Relaxed surfaces of Sc12Ni6Al (Im-3)

Miller indices refer to the conventional cell with roughly a = 9.0 Å. A slab's termination, or an adsorbate's site, needn't be the most stable one. Unless it was free, the lattice is the bulk crystal's, which may come from another functional.

A (100) slab with N added as an adsorbate (2 Al, 1 N, 12 Ni and 24 Sc atoms), relaxed in RPBE with the first 19 atoms held:
39
Lattice="9.1138 0 0 0 9.1138 0 0 0 23.1758" pbc="T T F"
Ni 2.333 0 6.157
Sc 0.244 1.513 6.298
Sc 0.244 7.602 6.298
Sc 1.899 4.557 6.562
Sc 7.433 4.557 6.586
Ni 0.096 3.289 7.911
Ni 0.096 5.825 7.911
Al 4.681 4.557 7.998
Sc 6.392 1.809 8.056
Sc 2.988 1.922 8.052
Sc 2.988 7.193 8.052
Sc 6.392 7.306 8.056
Ni 8.104 0 8.171
Ni 1.424 0 8.412
Ni 4.602 0 8.956
Sc 1.83 4.557 9.833
Sc 7.445 4.557 9.803
Sc 0.104 1.698 9.971
Sc 0.104 7.417 9.971
Sc 4.655 2.883 10.675
Sc 4.665 6.292 10.667
Sc 6.374 9.107 10.846
Sc 2.89 0.004 10.881
Ni 0.031 4.548 11.707
Ni 5.998 4.578 12.24
Ni 3.553 4.616 12.456
Sc 7.519 2.581 12.586
Sc 1.853 2.756 12.585
Sc 1.814 6.397 12.558
Sc 7.551 6.518 12.581
Ni 4.65 7.815 12.633
Al 0.15 9.098 12.641
Ni 4.687 1.307 12.67
Sc 4.808 3.096 14.289
Sc 3.034 9.064 14.251
Sc 6.285 9.059 14.299
Ni 6.957 4.533 14.451
Sc 4.827 6.168 14.48
N 4.643 8.134 15.007

A (100) slab with N added as an adsorbate (2 Al, 1 N, 12 Ni and 24 Sc atoms), relaxed in RPBE with the first 19 atoms held:
39
Lattice="9.1138 0 0 0 9.1138 0 0 0 23.1758" pbc="T T F"
Ni 2.333 0 6.157
Sc 0.244 1.513 6.298
Sc 0.244 7.602 6.298
Sc 1.899 4.557 6.562
Sc 7.433 4.557 6.586
Ni 0.096 3.289 7.911
Ni 0.096 5.825 7.911
Al 4.681 4.557 7.998
Sc 6.392 1.809 8.056
Sc 2.988 1.922 8.052
Sc 2.988 7.193 8.052
Sc 6.392 7.306 8.056
Ni 8.104 0 8.171
Ni 1.424 0 8.412
Ni 4.602 0 8.956
Sc 1.83 4.557 9.833
Sc 7.445 4.557 9.803
Sc 0.104 1.698 9.971
Sc 0.104 7.417 9.971
Sc 4.625 2.827 10.661
Sc 4.672 6.285 10.683
Sc 6.442 9.072 10.776
Sc 2.88 9.09 10.855
Ni 0.1 4.597 11.691
Ni 5.791 4.508 12.28
Ni 3.376 4.586 12.273
Ni 5.013 1.199 12.618
Sc 7.443 2.656 12.567
Sc 7.511 6.367 12.565
Sc 1.79 6.485 12.571
Al 0.076 9.081 12.587
Ni 4.569 7.937 12.726
Sc 1.683 2.767 12.938
Sc 6.544 9.03 14.085
Sc 4.715 6.07 14.232
Sc 2.774 0.128 14.268
Sc 4.514 2.918 14.351
N 2.71 2.047 14.546
Ni 6.761 4.561 14.489

A (100) slab with O added as an adsorbate (2 Al, 12 Ni, 1 O and 24 Sc atoms), relaxed in RPBE with the first 19 atoms held:
39
Lattice="9.1138 0 0 0 9.1138 0 0 0 23.1758" pbc="T T F"
Ni 2.333 0 6.157
Sc 0.244 1.513 6.298
Sc 0.244 7.602 6.298
Sc 1.899 4.557 6.562
Sc 7.433 4.557 6.586
Ni 0.096 3.289 7.911
Ni 0.096 5.825 7.911
Al 4.681 4.557 7.998
Sc 6.392 1.809 8.056
Sc 2.988 1.922 8.052
Sc 2.988 7.193 8.052
Sc 6.392 7.306 8.056
Ni 8.104 0 8.171
Ni 1.424 0 8.412
Ni 4.602 0 8.956
Sc 1.83 4.557 9.833
Sc 7.445 4.557 9.803
Sc 0.104 1.698 9.971
Sc 0.104 7.417 9.971
Sc 4.671 2.841 10.661
Sc 4.601 6.289 10.687
Sc 6.447 0.038 10.773
Sc 2.889 0.003 10.862
Ni 0.096 4.528 11.703
Ni 3.385 4.526 12.332
Ni 5.805 4.578 12.274
Al 0.111 0.014 12.605
Sc 1.789 2.646 12.59
Sc 7.508 2.75 12.589
Sc 7.437 6.464 12.562
Ni 4.965 7.952 12.616
Ni 4.626 1.27 12.73
Sc 1.674 6.33 12.911
Sc 6.538 0.07 14.082
Sc 2.851 8.946 14.124
Sc 4.709 3.076 14.302
Sc 4.488 6.198 14.265
Ni 6.721 4.632 14.509
O 2.66 7.037 14.617

A (100) slab with O added as an adsorbate (2 Al, 12 Ni, 1 O and 24 Sc atoms), relaxed in RPBE with the first 19 atoms held:
39
Lattice="9.1138 0 0 0 9.1138 0 0 0 23.1758" pbc="T T F"
Ni 2.333 0 6.157
Sc 0.244 1.513 6.298
Sc 0.244 7.602 6.298
Sc 1.899 4.557 6.562
Sc 7.433 4.557 6.586
Ni 0.096 3.289 7.911
Ni 0.096 5.825 7.911
Al 4.681 4.557 7.998
Sc 6.392 1.809 8.056
Sc 2.988 1.922 8.052
Sc 2.988 7.193 8.052
Sc 6.392 7.306 8.056
Ni 8.104 0 8.171
Ni 1.424 0 8.412
Ni 4.602 0 8.956
Sc 1.83 4.557 9.833
Sc 7.445 4.557 9.803
Sc 0.104 1.698 9.971
Sc 0.104 7.417 9.971
Sc 4.661 6.246 10.605
Sc 4.655 2.878 10.692
Sc 6.4 0.028 10.832
Sc 2.87 0.03 10.867
Ni 0.033 4.561 11.705
Ni 5.99 4.595 12.231
Ni 3.543 4.624 12.451
Ni 4.659 7.784 12.498
Sc 7.524 2.608 12.607
Sc 1.848 2.759 12.594
Sc 1.826 6.409 12.557
Sc 7.538 6.537 12.581
Ni 4.688 1.266 12.716
Al 0.154 9.109 12.67
Sc 3.087 9.033 14.208
Sc 4.795 3.13 14.277
Sc 6.257 9.055 14.274
Sc 4.826 6.243 14.416
Ni 6.904 4.61 14.464
O 4.656 8.16 15.204

A (100) slab (2 Al, 12 Ni and 24 Sc atoms), relaxed in RPBE with the first 19 atoms held:
38
Lattice="9.1138 0 0 0 9.1138 0 0 0 23.1758" pbc="T T F"
Ni 2.333 0 6.157
Sc 0.244 1.513 6.298
Sc 0.244 7.602 6.298
Sc 1.899 4.557 6.562
Sc 7.433 4.557 6.586
Ni 0.096 3.289 7.911
Ni 0.096 5.825 7.911
Al 4.681 4.557 7.998
Sc 6.392 1.809 8.056
Sc 2.988 1.922 8.052
Sc 2.988 7.193 8.052
Sc 6.392 7.306 8.056
Ni 8.104 0 8.171
Ni 1.424 0 8.412
Ni 4.602 0 8.956
Sc 1.83 4.557 9.833
Sc 7.445 4.557 9.803
Sc 0.104 1.698 9.971
Sc 0.104 7.417 9.971
Sc 4.662 2.861 10.681
Sc 4.661 6.254 10.683
Sc 2.887 0 10.849
Sc 6.387 0.001 10.817
Ni 0.04 4.558 11.693
Ni 5.994 4.556 12.239
Ni 3.562 4.555 12.49
Sc 7.55 2.633 12.601
Sc 1.839 2.755 12.595
Sc 1.837 6.356 12.596
Sc 7.549 6.482 12.599
Al 0.127 0 12.655
Ni 4.651 1.272 12.742
Ni 4.653 7.849 12.739
Sc 2.877 0.001 14.065
Sc 6.457 0.001 14.09
Sc 4.811 3.048 14.358
Sc 4.811 6.071 14.351
Ni 6.901 4.561 14.495

A (100) slab with H added as an adsorbate (2 Al, 1 H, 12 Ni and 24 Sc atoms), relaxed in RPBE with the first 19 atoms held:
39
Lattice="9.1138 0 0 0 9.1138 0 0 0 23.1758" pbc="T T F"
Ni 2.333 0 6.157
Sc 0.244 1.513 6.298
Sc 0.244 7.602 6.298
Sc 1.899 4.557 6.562
Sc 7.433 4.557 6.586
Ni 0.096 3.289 7.911
Ni 0.096 5.825 7.911
Al 4.681 4.557 7.998
Sc 6.392 1.809 8.056
Sc 2.988 1.922 8.052
Sc 2.988 7.193 8.052
Sc 6.392 7.306 8.056
Ni 8.104 0 8.171
Ni 1.424 0 8.412
Ni 4.602 0 8.956
Sc 1.83 4.557 9.833
Sc 7.445 4.557 9.803
Sc 0.104 1.698 9.971
Sc 0.104 7.417 9.971
Sc 4.674 2.846 10.646
Sc 4.616 6.263 10.699
Sc 6.426 0.028 10.79
Sc 2.887 9.107 10.858
Ni 0.08 4.553 11.691
Ni 5.881 4.546 12.268
Ni 3.456 4.496 12.415
Al 0.115 0.013 12.637
Sc 1.815 2.662 12.598
Sc 7.53 2.708 12.607
Sc 7.469 6.483 12.558
Ni 4.823 7.966 12.632
Sc 1.77 6.36 12.724
Ni 4.625 1.351 12.751
Sc 6.479 0.049 14.081
Sc 2.904 9.002 14.067
Sc 4.566 6.188 14.23
Sc 4.752 3.112 14.379
Ni 6.753 4.681 14.518
H 2.594 6.997 14.603

A (100) slab with H added as an adsorbate (2 Al, 1 H, 12 Ni and 24 Sc atoms), relaxed in RPBE with the first 19 atoms held:
39
Lattice="9.1138 0 0 0 9.1138 0 0 0 23.1758" pbc="T T F"
Ni 2.333 0 6.157
Sc 0.244 1.513 6.298
Sc 0.244 7.602 6.298
Sc 1.899 4.557 6.562
Sc 7.433 4.557 6.586
Ni 0.096 3.289 7.911
Ni 0.096 5.825 7.911
Al 4.681 4.557 7.998
Sc 6.392 1.809 8.056
Sc 2.988 1.922 8.052
Sc 2.988 7.193 8.052
Sc 6.392 7.306 8.056
Ni 8.104 0 8.171
Ni 1.424 0 8.412
Ni 4.602 0 8.956
Sc 1.83 4.557 9.833
Sc 7.445 4.557 9.803
Sc 0.104 1.698 9.971
Sc 0.104 7.417 9.971
Sc 4.664 2.856 10.682
Sc 4.664 6.259 10.682
Sc 6.388 0 10.82
Sc 2.892 0 10.851
Ni 0.064 4.557 11.684
Ni 5.962 4.557 12.247
Ni 3.553 4.557 12.504
Sc 1.859 2.734 12.588
Sc 7.534 2.657 12.587
Sc 1.859 6.38 12.588
Sc 7.534 6.457 12.587
Al 0.118 0 12.653
Ni 4.64 1.28 12.746
Ni 4.64 7.834 12.746
Sc 2.878 0 14.07
Sc 6.439 0 14.081
Sc 4.799 3.062 14.409
Sc 4.799 6.053 14.409
Ni 6.855 4.557 14.529
H 5.664 4.557 15.732

A (100) slab with H added as an adsorbate (2 Al, 1 H, 12 Ni and 24 Sc atoms), relaxed in RPBE with the first 19 atoms held:
39
Lattice="9.1138 0 0 0 9.1138 0 0 0 23.1758" pbc="T T F"
Ni 2.333 0 6.157
Sc 0.244 1.513 6.298
Sc 0.244 7.602 6.298
Sc 1.899 4.557 6.562
Sc 7.433 4.557 6.586
Ni 0.096 3.289 7.911
Ni 0.096 5.825 7.911
Al 4.681 4.557 7.998
Sc 6.392 1.809 8.056
Sc 2.988 1.922 8.052
Sc 2.988 7.193 8.052
Sc 6.392 7.306 8.056
Ni 8.104 0 8.171
Ni 1.424 0 8.412
Ni 4.602 0 8.956
Sc 1.83 4.557 9.833
Sc 7.445 4.557 9.803
Sc 0.104 1.698 9.971
Sc 0.104 7.417 9.971
Sc 4.668 2.853 10.679
Sc 4.668 6.262 10.679
Sc 2.883 0 10.849
Sc 6.397 0 10.825
Ni 0.06 4.557 11.75
Ni 5.987 4.557 12.245
Ni 3.576 4.557 12.459
Sc 7.562 2.672 12.637
Sc 1.835 2.792 12.618
Sc 1.835 6.323 12.618
Sc 7.562 6.442 12.637
Al 0.114 0 12.659
Ni 4.641 1.263 12.731
Ni 4.641 7.852 12.731
H 0.216 4.557 13.371
Sc 2.853 0 14.054
Sc 6.452 0 14.088
Sc 4.783 3.033 14.348
Sc 4.783 6.081 14.348
Ni 6.823 4.557 14.557

A (100) slab with S added as an adsorbate (2 Al, 12 Ni, 1 S and 24 Sc atoms), relaxed in RPBE with the first 19 atoms held:
39
Lattice="9.1138 0 0 0 9.1138 0 0 0 23.1758" pbc="T T F"
Ni 2.333 0 6.157
Sc 0.244 1.513 6.298
Sc 0.244 7.602 6.298
Sc 1.899 4.557 6.562
Sc 7.433 4.557 6.586
Ni 0.096 3.289 7.911
Ni 0.096 5.825 7.911
Al 4.681 4.557 7.998
Sc 6.392 1.809 8.056
Sc 2.988 1.922 8.052
Sc 2.988 7.193 8.052
Sc 6.392 7.306 8.056
Ni 8.104 0 8.171
Ni 1.424 0 8.412
Ni 4.602 0 8.956
Sc 1.83 4.557 9.833
Sc 7.445 4.557 9.803
Sc 0.104 1.698 9.971
Sc 0.104 7.417 9.971
Sc 4.659 2.874 10.637
Sc 4.654 6.239 10.697
Sc 6.399 9.1 10.826
Sc 2.864 9.094 10.858
Ni 0.026 4.55 11.707
Ni 6.004 4.532 12.221
Ni 3.573 4.499 12.505
Ni 4.658 1.308 12.597
Sc 7.542 2.588 12.577
Sc 1.83 2.736 12.564
Sc 1.846 6.331 12.591
Sc 7.533 6.51 12.591
Al 0.147 0.003 12.666
Ni 4.69 7.868 12.712
Sc 2.982 0.036 14.162
Sc 6.354 0.022 14.232
Sc 4.817 6.025 14.296
Sc 4.851 2.93 14.433
Ni 6.946 4.559 14.436
S 4.613 0.854 15.936

A (100) slab with S added as an adsorbate (2 Al, 12 Ni, 1 S and 24 Sc atoms), relaxed in RPBE with the first 19 atoms held:
39
Lattice="9.1138 0 0 0 9.1138 0 0 0 23.1758" pbc="T T F"
Ni 2.333 0 6.157
Sc 0.244 1.513 6.298
Sc 0.244 7.602 6.298
Sc 1.899 4.557 6.562
Sc 7.433 4.557 6.586
Ni 0.096 3.289 7.911
Ni 0.096 5.825 7.911
Al 4.681 4.557 7.998
Sc 6.392 1.809 8.056
Sc 2.988 1.922 8.052
Sc 2.988 7.193 8.052
Sc 6.392 7.306 8.056
Ni 8.104 0 8.171
Ni 1.424 0 8.412
Ni 4.602 0 8.956
Sc 1.83 4.557 9.833
Sc 7.445 4.557 9.803
Sc 0.104 1.698 9.971
Sc 0.104 7.417 9.971
Sc 4.67 2.832 10.657
Sc 4.608 6.283 10.702
Sc 6.429 0.029 10.788
Sc 2.881 9.096 10.869
Ni 0.084 4.546 11.696
Ni 5.862 4.562 12.262
Ni 3.45 4.521 12.368
Al 0.114 0.027 12.588
Sc 1.813 2.666 12.566
Sc 7.524 2.71 12.578
Sc 7.457 6.484 12.554
Ni 4.857 7.95 12.664
Ni 4.65 1.3 12.75
Sc 1.716 6.306 12.879
Sc 6.528 0.069 14.075
Sc 2.852 9.012 14.144
Sc 4.746 3.093 14.33
Sc 4.618 6.181 14.326
Ni 6.798 4.615 14.487
S 2.441 6.893 15.35

A (100) slab with S added as an adsorbate (2 Al, 12 Ni, 1 S and 24 Sc atoms), relaxed in RPBE with the first 19 atoms held:
39
Lattice="9.1138 0 0 0 9.1138 0 0 0 23.1758" pbc="T T F"
Ni 2.333 0 6.157
Sc 0.244 1.513 6.298
Sc 0.244 7.602 6.298
Sc 1.899 4.557 6.562
Sc 7.433 4.557 6.586
Ni 0.096 3.289 7.911
Ni 0.096 5.825 7.911
Al 4.681 4.557 7.998
Sc 6.392 1.809 8.056
Sc 2.988 1.922 8.052
Sc 2.988 7.193 8.052
Sc 6.392 7.306 8.056
Ni 8.104 0 8.171
Ni 1.424 0 8.412
Ni 4.602 0 8.956
Sc 1.83 4.557 9.833
Sc 7.445 4.557 9.803
Sc 0.104 1.698 9.971
Sc 0.104 7.417 9.971
Sc 4.669 2.841 10.693
Sc 4.703 6.251 10.705
Sc 2.87 0.017 10.831
Sc 6.382 9.096 10.855
Ni 0.05 4.533 11.694
Ni 6.032 4.532 12.254
Ni 3.585 4.54 12.445
Sc 1.895 6.388 12.538
Al 0.129 0.015 12.593
Sc 7.558 2.591 12.628
Sc 1.847 2.756 12.577
Sc 7.629 6.46 12.7
Ni 4.497 7.878 12.703
Ni 4.649 1.249 12.759
Sc 2.827 0.018 14.074
Sc 6.469 8.967 14.197
Sc 4.869 3.037 14.342
Sc 4.841 6.104 14.315
Ni 6.962 4.533 14.533
S 7.085 6.769 15.315
